Relaxed structures from a DFT study of these cases:
- bis(ethylcyclopentadienyl)ruthenium adsorbed on a full inhibitor layer of bis(dimethylamino)dimethylsilane (bound by SiMe2(NMe2)2 → SiC6H17N2* + ½ H2; 1.9 per nm²) on bare Ru(0001)
- the reaction Ru(EtCp)2 → C14H17Ru* + H* (by C-H scission; Ru(EtCp)2 = bis(ethylcyclopentadienyl)ruthenium) at a full inhibitor layer of bis(dimethylamino)dimethylsilane (bound by SiMe2(NMe2)2 → SiC6H17N2* + ½ H2; 1.9 per nm²) on bare Ru(0001)
- the reaction [C6H17N2Si]* + Ru(EtCp)2 → EtCp* + [C6H17N2Si]Ru(EtCp)* (Ru(EtCp)2 = bis(ethylcyclopentadienyl)ruthenium) at a full inhibitor layer of bis(dimethylamino)dimethylsilane (bound by SiMe2(NMe2)2 → SiC6H17N2* + ½ H2; 1.9 per nm²) on bare Ru(0001)
- bis(ethylcyclopentadienyl)ruthenium adsorbed on a full inhibitor layer of bis(dimethylamino)dimethylsilane (bound by SiMe2(NMe2)2 → SiC6H17N2* + ½ H2; 1.9 per nm²), less one molecule per cell, on bare Ru(0001)
- the reaction Ru(EtCp)2 → C14H17Ru* + H* (by C-H scission; Ru(EtCp)2 = bis(ethylcyclopentadienyl)ruthenium) at a full inhibitor layer of bis(dimethylamino)dimethylsilane (bound by SiMe2(NMe2)2 → SiC6H17N2* + ½ H2; 1.9 per nm²), less one molecule per cell, on bare Ru(0001)

They can include metastable forms and reference structures, such as a clean host or a free molecule. Learned potentials proposed many of the starting structures, and made any amorphous part.

A slab (C32H69N6Ru101Si3), relaxed in r2SCAN+rVV10 with the first 50 atoms held:
211
Lattice="13.485 0 0 -6.7425 11.6784 0 0 0 30" pbc="T T F"
Ru 0 1.557 6
Ru 2.697 1.557 6
Ru 5.394 1.557 6
Ru 8.091 1.557 6
Ru 10.788 1.557 6
Ru -1.349 3.893 6
Ru 1.348 3.893 6
Ru 4.045 3.893 6
Ru 6.742 3.893 6
Ru 9.439 3.893 6
Ru -2.697 6.229 6
Ru 0 6.229 6
Ru 2.697 6.229 6
Ru 5.394 6.229 6
Ru 8.091 6.229 6
Ru -4.046 8.564 6
Ru -1.349 8.564 6
Ru 1.348 8.564 6
Ru 4.045 8.564 6
Ru 6.742 8.564 6
Ru -5.394 10.9 6
Ru -2.697 10.9 6
Ru 0 10.9 6
Ru 2.697 10.9 6
Ru 5.394 10.9 6
Ru 1.348 0.779 8.126
Ru 4.045 0.779 8.126
Ru 6.742 0.779 8.126
Ru 9.439 0.779 8.126
Ru 12.136 0.779 8.126
Ru 0 3.114 8.126
Ru 2.697 3.114 8.126
Ru 5.394 3.114 8.126
Ru 8.091 3.114 8.126
Ru 10.788 3.114 8.126
Ru -1.349 5.45 8.126
Ru 1.348 5.45 8.126
Ru 4.045 5.45 8.126
Ru 6.742 5.45 8.126
Ru 9.439 5.45 8.126
Ru -2.697 7.786 8.126
Ru 0 7.786 8.126
Ru 2.697 7.786 8.126
Ru 5.394 7.786 8.126
Ru 8.091 7.786 8.126
Ru -4.046 10.121 8.126
Ru -1.349 10.121 8.126
Ru 1.348 10.121 8.126
Ru 4.045 10.121 8.126
Ru 6.742 10.121 8.126
Ru 2.692 1.556 10.248
Ru 5.394 1.56 10.248
Ru 8.088 1.555 10.238
Ru 9.444 3.891 10.25
Ru 8.086 6.225 10.247
Ru -4.05 8.563 10.249
Ru -1.35 8.585 10.213
Ru -5.399 10.907 10.235
Ru 2.698 10.902 10.246
Ru 5.393 10.903 10.247
Ru -0.01 1.563 10.27
Ru 10.801 1.558 10.255
Ru -1.34 3.881 10.253
Ru 1.346 3.889 10.263
Ru 4.058 3.892 10.26
Ru 6.731 3.899 10.271
Ru -2.702 6.225 10.252
Ru 0.004 6.232 10.254
Ru 2.705 6.221 10.251
Ru 5.397 6.219 10.253
Ru 1.347 8.56 10.261
Ru 4.042 8.566 10.256
Ru 6.741 8.566 10.251
Ru -2.684 10.901 10.25
Ru -0.013 10.895 10.254
Ru 4.044 0.742 12.286
Ru 6.746 0.737 12.287
Ru 1.393 0.774 12.282
Ru 9.401 0.762 12.269
Ru 2.682 3.095 12.277
Ru 8.101 3.102 12.264
Ru 10.74 3.115 12.344
Ru -1.355 5.44 12.278
Ru 1.354 5.476 12.276
Ru 9.444 5.467 12.277
Ru -2.718 7.788 12.317
Ru -0.001 7.788 12.323
Ru 2.685 7.796 12.296
Ru 5.381 7.826 12.276
Ru 8.111 7.818 12.278
Ru -4.088 10.146 12.285
Ru 1.386 10.134 12.308
Ru 4.03 10.086 12.29
Ru 6.763 10.092 12.281
Ru 12.136 0.735 12.37
Ru 0.021 3.137 12.409
Ru 5.409 3.086 12.371
Ru 4.021 5.466 12.363
Ru 6.775 5.487 12.377
Ru -1.355 10.122 12.412
C -1.431 8.657 13.971
H -0.544 7.898 14.128
H -2.373 7.951 14.11
C 10.429 3.007 14.472
H -1.399 5.068 14.534
C 3.899 5.574 14.524
H 0.782 0.326 14.635
N 12.16 0.598 14.638
H 3.36 2.859 14.623
N 5.456 3.034 14.63
N 6.816 5.702 14.644
H 5.745 7.557 14.637
N -0.166 3.331 14.734
H 7.513 7.695 14.709
H 4.302 10.484 14.721
H 6.4 1.175 14.798
H 4.236 1.329 14.796
H 9.56 2.406 14.763
H 7.517 2.538 14.779
H 0.336 5.38 14.797
H 8.908 5.852 14.794
H 1.521 10.034 14.768
H 10.065 0.27 14.863
H 10.285 4.004 14.895
H 2.977 5.114 14.889
H 3.858 6.619 14.853
H -3.786 10.289 14.941
H 6.583 10.539 14.883
H 8.273 4.221 15.034
C 4.217 2.384 15.096
C -0.5 4.73 15.074
C 6.651 7.111 15.063
C 6.635 11.608 15.131
H 1.457 2.055 15.205
C 6.553 2.203 15.155
Si 11.931 2.291 15.18
Si 5.386 4.756 15.18
C 8.089 5.267 15.241
C 4.271 11.494 15.159
H 1.792 3.784 15.281
C 1.051 3.018 15.5
H 1.436 7.635 15.507
H 0.62 11.228 15.723
Si -1.363 9.156 15.793
C 1.147 10.275 15.787
H 2.836 0.076 15.914
C -3.56 10.714 15.928
H -0.001 0.036 16.22
H 4.117 2.434 16.191
H -0.689 4.845 16.153
H 6.604 7.196 16.157
N -2.134 10.657 16.201
H 6.562 2.19 16.254
H 8.095 5.434 16.327
H 4.15 8.802 16.319
N 0.283 9.238 16.313
H 4.319 11.4 16.254
H -1.893 6.774 16.413
H 2.027 10.386 16.431
H -3.292 7.823 16.54
C 1.018 7.991 16.466
H 0.86 3.029 16.582
C -2.215 7.767 16.731
H -4.16 10.177 16.685
H 0.377 7.208 16.876
C 11.88 2.232 17.071
C 5.514 4.669 17.061
H 1.846 8.152 17.161
C 4.561 8.595 17.297
H 10.885 1.908 17.385
H 6.325 4.032 17.424
H 4.567 0.603 17.525
H -0.879 1.565 17.542
H -1.458 3.23 17.494
H 4.581 4.299 17.495
H 5.672 5.668 17.474
H 6.229 10.081 17.498
C -1.823 11.244 17.495
H -0.748 11.242 17.673
H -2.062 7.85 17.811
C 5.659 9.267 17.918
H 9.441 0.273 18.009
H 3.315 6.876 18.013
C 4.113 7.58 18.196
H -2.306 10.713 18.334
H 1.042 9.918 18.584
C 2.721 11.36 18.911
Ru 3.881 9.527 19.144
C 5.882 8.664 19.194
C 1.834 10.285 19.224
C 4.922 7.614 19.375
H 1.467 7.202 19.678
H -0.003 8.168 19.764
H 6.636 8.962 19.906
C 3.631 11.516 19.999
H 11.171 0.563 20.061
H 5.349 5.727 20.233
C 0.765 7.678 20.366
C 4.823 6.649 20.515
C 2.19 9.766 20.511
H 3.773 6.368 20.645
H 0.278 6.903 20.959
C 3.303 10.534 20.984
C 1.488 8.677 21.262
H 6.461 7.37 21.744
C 5.391 7.171 21.828
H 2.214 8.158 21.895
H 0.763 9.138 21.946
H 3.808 10.389 21.927
H 4.9 8.102 22.117
H 5.254 6.444 22.629

A slab (C32H69N6Ru101Si3), relaxed in r2SCAN+rVV10 with the first 50 atoms held:
211
Lattice="13.485 0 0 -6.7425 11.6784 0 0 0 30" pbc="T T F"
Ru 0 1.557 6
Ru 2.697 1.557 6
Ru 5.394 1.557 6
Ru 8.091 1.557 6
Ru 10.788 1.557 6
Ru -1.349 3.893 6
Ru 1.348 3.893 6
Ru 4.045 3.893 6
Ru 6.742 3.893 6
Ru 9.439 3.893 6
Ru -2.697 6.229 6
Ru 0 6.229 6
Ru 2.697 6.229 6
Ru 5.394 6.229 6
Ru 8.091 6.229 6
Ru -4.046 8.564 6
Ru -1.349 8.564 6
Ru 1.348 8.564 6
Ru 4.045 8.564 6
Ru 6.742 8.564 6
Ru -5.394 10.9 6
Ru -2.697 10.9 6
Ru 0 10.9 6
Ru 2.697 10.9 6
Ru 5.394 10.9 6
Ru 1.348 0.779 8.126
Ru 4.045 0.779 8.126
Ru 6.742 0.779 8.126
Ru 9.439 0.779 8.126
Ru 12.136 0.779 8.126
Ru 0 3.114 8.126
Ru 2.697 3.114 8.126
Ru 5.394 3.114 8.126
Ru 8.091 3.114 8.126
Ru 10.788 3.114 8.126
Ru -1.349 5.45 8.126
Ru 1.348 5.45 8.126
Ru 4.045 5.45 8.126
Ru 6.742 5.45 8.126
Ru 9.439 5.45 8.126
Ru -2.697 7.786 8.126
Ru 0 7.786 8.126
Ru 2.697 7.786 8.126
Ru 5.394 7.786 8.126
Ru 8.091 7.786 8.126
Ru -4.046 10.121 8.126
Ru -1.349 10.121 8.126
Ru 1.348 10.121 8.126
Ru 4.045 10.121 8.126
Ru 6.742 10.121 8.126
Ru 2.692 1.556 10.248
Ru 5.394 1.56 10.249
Ru 8.087 1.554 10.239
Ru 8.086 6.224 10.248
Ru -1.349 8.584 10.212
Ru -5.399 10.906 10.236
Ru 2.698 10.901 10.247
Ru 5.393 10.903 10.246
Ru -0.01 1.563 10.271
Ru 10.801 1.558 10.254
Ru -1.341 3.881 10.252
Ru 1.346 3.888 10.261
Ru 4.058 3.892 10.26
Ru 6.73 3.899 10.273
Ru 9.444 3.891 10.251
Ru -2.702 6.226 10.252
Ru 0.004 6.233 10.254
Ru 2.705 6.221 10.251
Ru 5.398 6.218 10.253
Ru -4.05 8.564 10.251
Ru 1.348 8.561 10.262
Ru 4.042 8.565 10.258
Ru 6.742 8.567 10.251
Ru -2.683 10.901 10.252
Ru -0.013 10.895 10.255
Ru 4.044 0.745 12.288
Ru 6.747 0.733 12.288
Ru 1.394 0.775 12.282
Ru 9.403 0.76 12.268
Ru 2.682 3.094 12.276
Ru 8.101 3.105 12.265
Ru 10.74 3.114 12.342
Ru -1.356 5.439 12.278
Ru 1.355 5.475 12.276
Ru 9.444 5.468 12.279
Ru -2.715 7.788 12.316
Ru 0.001 7.788 12.324
Ru 2.683 7.797 12.298
Ru 5.383 7.825 12.276
Ru 8.112 7.818 12.278
Ru -4.088 10.146 12.286
Ru 1.386 10.134 12.307
Ru 4.029 10.087 12.291
Ru 6.762 10.093 12.281
Ru 12.134 0.734 12.371
Ru 0.02 3.135 12.406
Ru 5.406 3.087 12.374
Ru 4.02 5.465 12.36
Ru 6.776 5.487 12.38
Ru -1.351 10.12 12.412
C -1.418 8.649 13.969
H -2.359 7.94 14.11
H -0.527 7.891 14.127
C 10.42 3.007 14.468
H -1.403 5.071 14.526
C 3.883 5.569 14.516
H 0.779 0.345 14.634
N 12.156 0.597 14.642
N 5.469 3.043 14.635
H 5.7 7.562 14.6
H 7.543 2.601 14.728
H 3.378 2.805 14.669
N -0.17 3.332 14.723
N 6.8 5.721 14.65
H 7.467 7.725 14.701
H 4.309 10.477 14.737
H 6.463 1.211 14.804
H 4.303 1.305 14.835
H 9.555 2.401 14.76
H 0.334 5.383 14.782
H 8.888 5.902 14.818
H 10.065 0.258 14.887
H 10.272 4.004 14.89
H 2.968 5.097 14.879
H 3.83 6.611 14.851
H 1.647 10.091 14.915
H -3.75 10.252 14.88
H 6.594 10.548 14.867
C 6.607 7.133 15.046
C 6.599 2.248 15.141
C 4.257 2.36 15.128
H 8.273 4.27 15.108
C -0.501 4.732 15.062
C 6.637 11.615 15.128
H 1.446 2.051 15.206
Si 11.926 2.295 15.173
H 1.798 3.775 15.243
Si 5.374 4.765 15.181
C 4.276 11.487 15.174
C 8.073 5.32 15.274
C 1.051 3.022 15.485
H 1.582 7.699 15.635
H 0.59 11.243 15.748
Si -1.338 9.14 15.791
H 2.83 0.033 15.856
C 1.157 10.321 15.882
C -3.558 10.674 15.876
H -0.686 4.846 16.141
H 6.536 7.231 16.138
H 0.001 0.033 16.218
H 6.644 2.254 16.24
H 4.179 2.415 16.225
N -2.143 10.625 16.196
N 0.295 9.247 16.326
H 4.333 11.395 16.269
H 8.062 5.525 16.354
H -1.798 6.747 16.438
H -3.236 7.745 16.491
C 1.055 8.029 16.547
H 3.945 8.805 16.532
H 0.869 3.057 16.568
H -4.179 10.127 16.611
H 1.953 10.49 16.621
C -2.167 7.734 16.723
H 0.407 7.218 16.882
C 11.874 2.242 17.06
C 5.483 4.697 17.062
H 1.802 8.207 17.327
H 6.288 9.916 17.293
H 10.913 1.825 17.372
H 6.294 4.072 17.443
C 4.486 8.592 17.442
H -0.826 1.647 17.533
H -1.56 3.251 17.478
H 4.547 4.326 17.488
H 5.626 5.702 17.465
C -1.891 11.182 17.515
H 4.506 0.544 17.553
H -0.825 11.165 17.744
H -2.058 7.842 17.807
C 5.725 9.178 17.843
H 8.673 8.108 18.189
H -2.419 10.635 18.316
H 9.15 0.061 18.401
H 3.242 7.004 18.421
C 4.115 7.638 18.438
H 0.684 9.633 18.822
C 6.127 8.596 19.087
C 8.527 7.942 19.258
C 2.845 11.323 19.297
H 8.274 6.889 19.399
C 5.125 7.64 19.447
Ru 4.211 9.612 19.356
H 11.478 0.821 19.538
H 7.702 9.896 19.667
H -4.008 8.136 19.761
C 7.417 8.848 19.795
C 10.818 0.048 19.898
C 0.928 9.648 19.889
C 2.263 10.286 20.094
H 0.972 8.604 20.214
H 5.143 7.017 20.329
H -0.258 11.417 20.325
H -1.141 9.898 20.513
C -0.173 10.381 20.66
H 7.283 8.685 20.868
C 4.262 10.946 21.078
C 3.146 10.063 21.198
H 0.044 10.395 21.73
H 5.092 11.021 21.763
H 2.984 9.35 21.993

A slab (C18H51N6Ru100Si3), relaxed in r2SCAN+rVV10 with the first 50 atoms held:
178
Lattice="13.485 0 0 -6.7425 11.6784 0 0 0 25" pbc="T T F"
Ru 0 1.557 6
Ru 2.697 1.557 6
Ru 5.394 1.557 6
Ru 8.091 1.557 6
Ru 10.788 1.557 6
Ru -1.349 3.893 6
Ru 1.348 3.893 6
Ru 4.045 3.893 6
Ru 6.742 3.893 6
Ru 9.439 3.893 6
Ru -2.697 6.229 6
Ru 0 6.229 6
Ru 2.697 6.229 6
Ru 5.394 6.229 6
Ru 8.091 6.229 6
Ru -4.046 8.564 6
Ru -1.349 8.564 6
Ru 1.348 8.564 6
Ru 4.045 8.564 6
Ru 6.742 8.564 6
Ru -5.394 10.9 6
Ru -2.697 10.9 6
Ru 0 10.9 6
Ru 2.697 10.9 6
Ru 5.394 10.9 6
Ru 1.348 0.779 8.126
Ru 4.045 0.779 8.126
Ru 6.742 0.779 8.126
Ru 9.439 0.779 8.126
Ru 12.136 0.779 8.126
Ru 0 3.114 8.126
Ru 2.697 3.114 8.126
Ru 5.394 3.114 8.126
Ru 8.091 3.114 8.126
Ru 10.788 3.114 8.126
Ru -1.349 5.45 8.126
Ru 1.348 5.45 8.126
Ru 4.045 5.45 8.126
Ru 6.742 5.45 8.126
Ru 9.439 5.45 8.126
Ru -2.697 7.786 8.126
Ru 0 7.786 8.126
Ru 2.697 7.786 8.126
Ru 5.394 7.786 8.126
Ru 8.091 7.786 8.126
Ru -4.046 10.121 8.126
Ru -1.349 10.121 8.126
Ru 1.348 10.121 8.126
Ru 4.045 10.121 8.126
Ru 6.742 10.121 8.126
Ru 5.394 1.558 10.244
Ru 8.089 1.556 10.235
Ru 9.448 3.893 10.249
Ru -0.004 6.229 10.237
Ru 5.405 6.223 10.245
Ru -1.346 8.559 10.242
Ru 6.746 8.568 10.247
Ru -5.395 10.902 10.248
Ru -2.706 10.909 10.248
Ru -0.002 10.908 10.236
Ru 2.702 10.903 10.244
Ru -0.01 1.561 10.273
Ru 2.692 1.564 10.257
Ru 10.802 1.564 10.255
Ru -1.341 3.882 10.262
Ru 1.345 3.891 10.259
Ru 4.061 3.893 10.257
Ru 6.732 3.906 10.273
Ru -2.692 6.228 10.258
Ru 2.696 6.228 10.254
Ru 8.086 6.227 10.26
Ru -4.043 8.568 10.251
Ru 1.341 8.554 10.254
Ru 4.04 8.571 10.256
Ru 5.394 10.904 10.25
Ru 1.38 0.756 12.289
Ru 4.018 0.766 12.29
Ru 6.763 0.779 12.267
Ru 9.403 0.775 12.266
Ru 2.702 3.093 12.277
Ru 8.107 3.114 12.266
Ru 4.016 5.444 12.319
Ru -1.354 5.489 12.288
Ru 1.33 5.497 12.275
Ru 9.447 5.475 12.288
Ru -2.729 7.766 12.302
Ru 2.707 7.785 12.295
Ru 5.374 7.82 12.283
Ru 8.136 7.822 12.286
Ru -4.064 10.131 12.305
Ru -1.351 10.128 12.306
Ru 1.35 10.121 12.314
Ru 4.038 10.095 12.278
Ru 6.761 10.101 12.289
Ru 12.121 0.735 12.385
Ru 0.032 3.117 12.403
Ru 5.411 3.065 12.38
Ru 10.754 3.136 12.351
Ru 6.756 5.493 12.389
Ru -0.006 7.837 12.383
C -0.06 9.27 14.019
H -0.92 10.058 14.136
H 0.871 9.918 14.216
C 3.702 5.189 14.422
H 7.716 3.054 14.526
C 10.529 3.192 14.49
H 5.176 7.366 14.475
H 2.973 4.388 14.585
H 9.835 0.528 14.703
N 11.974 0.592 14.659
N 5.614 2.971 14.658
N -0.012 3.146 14.736
H -0.981 5.033 14.736
N 6.6 5.776 14.682
H 6.887 7.869 14.672
H 3.897 10.63 14.698
H 7.05 1.436 14.785
H 1.55 1.712 14.842
H 9.617 2.699 14.838
H 0.534 0.044 14.892
H 4.833 1.026 14.872
H 10.499 4.221 14.865
H 0.776 5.114 14.864
H 3.274 6.085 14.873
H -1.948 6.829 14.921
H 2.437 8.414 14.905
H 6.134 10.389 14.87
H 3.631 2.309 14.983
H 8.58 6.396 15.005
C 6.128 7.147 14.991
C 6.942 2.492 15.058
C 3.956 11.654 15.092
Si 11.953 2.313 15.187
C -0.108 4.555 15.184
Si 5.272 4.661 15.165
H 8.34 4.669 15.227
C 6.292 11.414 15.231
C 4.642 2.033 15.262
C 1.159 2.553 15.416
C 7.89 5.64 15.394
H 1.939 3.307 15.487
H -2.816 8.189 15.6
Si -0.402 8.557 15.724
C -1.956 7.531 15.758
C 2.317 8.199 15.976
H 7.108 2.596 16.142
H 5.956 7.282 16.07
H 0.926 11.017 16.086
H 3.893 11.606 16.19
H -0.178 4.63 16.279
H 3.082 7.464 16.252
N 0.996 7.664 16.254
H 6.251 11.408 16.329
H 4.739 2.012 16.356
H 0.924 2.234 16.44
H 7.76 5.799 16.473
H 2.545 9.118 16.543
H -2.114 6.972 16.685
N -0.729 9.915 16.773
C 0.274 10.943 16.96
H 6.543 0.246 17.1
C 11.874 2.266 17.076
C 5.245 4.653 17.052
H 10.865 1.969 17.374
H 4.357 4.12 17.402
H 5.168 5.672 17.439
H -1.451 3.265 17.489
H 6.117 4.19 17.52
H -0.912 1.589 17.571
C 0.939 7.096 17.589
H 1.627 6.243 17.667
H -2.422 9.117 17.724
H -0.066 6.732 17.815
H 0.909 10.761 17.842
C -1.656 9.874 17.883
H -2.161 10.843 17.997
H 1.22 7.817 18.375
H -1.156 9.655 18.842

A slab (C32H69N6Ru101Si3), relaxed in r2SCAN+rVV10 with the first 50 atoms held:
211
Lattice="13.485 0 0 -6.7425 11.6784 0 0 0 30" pbc="T T F"
Ru 0 1.557 6
Ru 2.697 1.557 6
Ru 5.394 1.557 6
Ru 8.091 1.557 6
Ru 10.788 1.557 6
Ru -1.349 3.893 6
Ru 1.348 3.893 6
Ru 4.045 3.893 6
Ru 6.742 3.893 6
Ru 9.439 3.893 6
Ru -2.697 6.229 6
Ru 0 6.229 6
Ru 2.697 6.229 6
Ru 5.394 6.229 6
Ru 8.091 6.229 6
Ru -4.046 8.564 6
Ru -1.349 8.564 6
Ru 1.348 8.564 6
Ru 4.045 8.564 6
Ru 6.742 8.564 6
Ru -5.394 10.9 6
Ru -2.697 10.9 6
Ru 0 10.9 6
Ru 2.697 10.9 6
Ru 5.394 10.9 6
Ru 1.348 0.779 8.126
Ru 4.045 0.779 8.126
Ru 6.742 0.779 8.126
Ru 9.439 0.779 8.126
Ru 12.136 0.779 8.126
Ru 0 3.114 8.126
Ru 2.697 3.114 8.126
Ru 5.394 3.114 8.126
Ru 8.091 3.114 8.126
Ru 10.788 3.114 8.126
Ru -1.349 5.45 8.126
Ru 1.348 5.45 8.126
Ru 4.045 5.45 8.126
Ru 6.742 5.45 8.126
Ru 9.439 5.45 8.126
Ru -2.697 7.786 8.126
Ru 0 7.786 8.126
Ru 2.697 7.786 8.126
Ru 5.394 7.786 8.126
Ru 8.091 7.786 8.126
Ru -4.046 10.121 8.126
Ru -1.349 10.121 8.126
Ru 1.348 10.121 8.126
Ru 4.045 10.121 8.126
Ru 6.742 10.121 8.126
Ru 2.691 1.561 10.246
Ru 5.394 1.555 10.249
Ru 8.088 1.556 10.234
Ru 10.8 1.567 10.25
Ru 4.064 3.898 10.249
Ru 9.449 3.893 10.246
Ru -0.004 6.228 10.238
Ru 5.405 6.22 10.238
Ru -1.345 8.554 10.238
Ru 4.041 8.571 10.249
Ru 6.748 8.567 10.236
Ru -5.397 10.906 10.238
Ru 0.003 10.906 10.241
Ru 2.701 10.899 10.239
Ru -0.011 1.564 10.275
Ru -1.344 3.884 10.258
Ru 1.344 3.893 10.255
Ru 6.734 3.905 10.268
Ru -2.691 6.231 10.262
Ru 2.694 6.23 10.253
Ru 8.084 6.228 10.27
Ru -4.047 8.58 10.255
Ru 1.345 8.554 10.254
Ru -2.714 10.899 10.265
Ru 5.393 10.907 10.255
Ru 1.362 0.805 12.304
Ru 4.035 0.784 12.281
Ru 6.758 0.774 12.262
Ru 9.406 0.778 12.266
Ru 2.707 3.094 12.27
Ru 8.103 3.115 12.262
Ru 10.752 3.16 12.34
Ru 4.013 5.436 12.306
Ru -1.349 5.497 12.287
Ru 1.329 5.499 12.273
Ru 9.442 5.472 12.291
Ru -2.721 7.753 12.295
Ru 2.716 7.784 12.289
Ru 5.384 7.812 12.278
Ru 8.119 7.8 12.281
Ru -1.328 10.125 12.288
Ru 1.352 10.116 12.314
Ru 4.059 10.09 12.268
Ru 6.703 10.091 12.302
Ru 12.094 0.763 12.385
Ru 0.03 3.112 12.398
Ru 5.411 3.056 12.37
Ru 6.744 5.479 12.385
Ru 0.013 7.829 12.394
Ru -4.009 10.096 12.462
H -5.456 10.945 13.278
C 0.08 9.216 14.07
H -0.789 9.95 14.208
H 0.989 9.918 14.217
C 3.621 5.034 14.371
H 5.067 7.247 14.427
H 9.612 0.874 14.451
H 7.685 3.009 14.541
C 10.518 3.408 14.465
H 2.975 4.147 14.467
N 5.584 2.909 14.645
H 6.757 7.799 14.642
C -3.665 10.046 14.61
N 11.742 0.72 14.666
N -0.03 3.127 14.725
N 6.521 5.705 14.685
H 3.512 10.898 14.65
H 4.824 0.961 14.773
H 7.029 1.383 14.754
H 1.412 1.571 14.815
H 9.575 3.006 14.845
H 10.569 4.454 14.791
H -0.861 5.084 14.751
H 3.072 5.852 14.84
H 2.781 8.408 14.764
H -2.712 9.57 14.836
H 3.599 2.218 14.937
H 0.896 5.031 14.864
H 7.772 9.467 14.895
H -3.569 11.107 14.863
C 10.371 0.261 14.97
H 8.521 6.278 14.972
C 6.016 7.067 14.962
H 5.716 10.455 14.997
C 6.909 2.433 15.054
H -1.863 7.064 15.074
H 0.19 0.03 15.221
C 4.614 1.948 15.207
Si 11.869 2.434 15.185
C -0.023 4.534 15.186
Si 5.201 4.584 15.153
C 1.087 2.434 15.403
H 8.209 4.597 15.377
C 7.795 5.597 15.429
C -4.767 9.405 15.448
C 5.889 11.465 15.388
H 1.924 3.124 15.491
H -4.571 8.334 15.556
C 2.736 8.137 15.831
Si 0.037 8.477 15.818
H 10.155 0.315 16.049
H 5.829 7.216 16.037
H 3.532 7.414 16.017
C -1.534 7.488 16.03
H 7.057 2.511 16.143
H -1.584 10.779 16.095
N 1.454 7.548 16.17
H 4.71 1.879 16.3
H -0.081 4.593 16.28
H 0.823 2.112 16.418
H -2.332 8.135 16.406
H 2.98 9.043 16.411
H 7.657 5.876 16.482
H 5.678 11.471 16.463
H 6.466 0.17 16.641
H -1.418 6.673 16.75
C -5.049 10.019 16.795
C -0.832 10.928 16.871
H 3.103 0.068 16.975
C 5.143 4.58 17.037
H 2.082 5.736 17.045
N 0.056 9.794 16.966
C 11.785 2.42 17.074
C 1.538 6.653 17.31
H 10.791 2.081 17.381
H 4.306 3.965 17.379
H 4.966 5.589 17.42
C -4.482 11.199 17.371
H -1.591 3.436 17.461
H 6.052 4.207 17.516
H 6.69 8.793 17.471
H -0.969 1.788 17.585
C 7.349 9.631 17.648
H 0.544 6.367 17.657
H 1.658 10.861 17.846
H -1.373 11.093 17.815
C 1.018 9.981 18.026
H 1.661 9.114 18.137
H 2.062 7.104 18.166
H -3.346 6.86 18.407
H -1.51 8.829 18.463
C -5.215 11.543 18.55
H 7.145 6.84 18.703
C 7.236 10.57 18.719
Ru -4.325 9.58 18.848
H 8.239 5.497 19.039
H 0.51 10.147 18.989
C -3.309 7.666 19.125
H 1.715 0.711 19.195
C -2.334 8.71 19.152
C 7.51 6.175 19.489
H 6.503 10.551 19.512
H 6.675 5.572 19.848
C -4.23 7.874 20.203
C -2.646 9.572 20.246
H -2.098 10.457 20.532
C 8.128 6.982 20.622
C -3.812 9.059 20.891
H 7.36 7.594 21.104
H 8.498 6.294 21.394
H -4.301 9.485 21.755
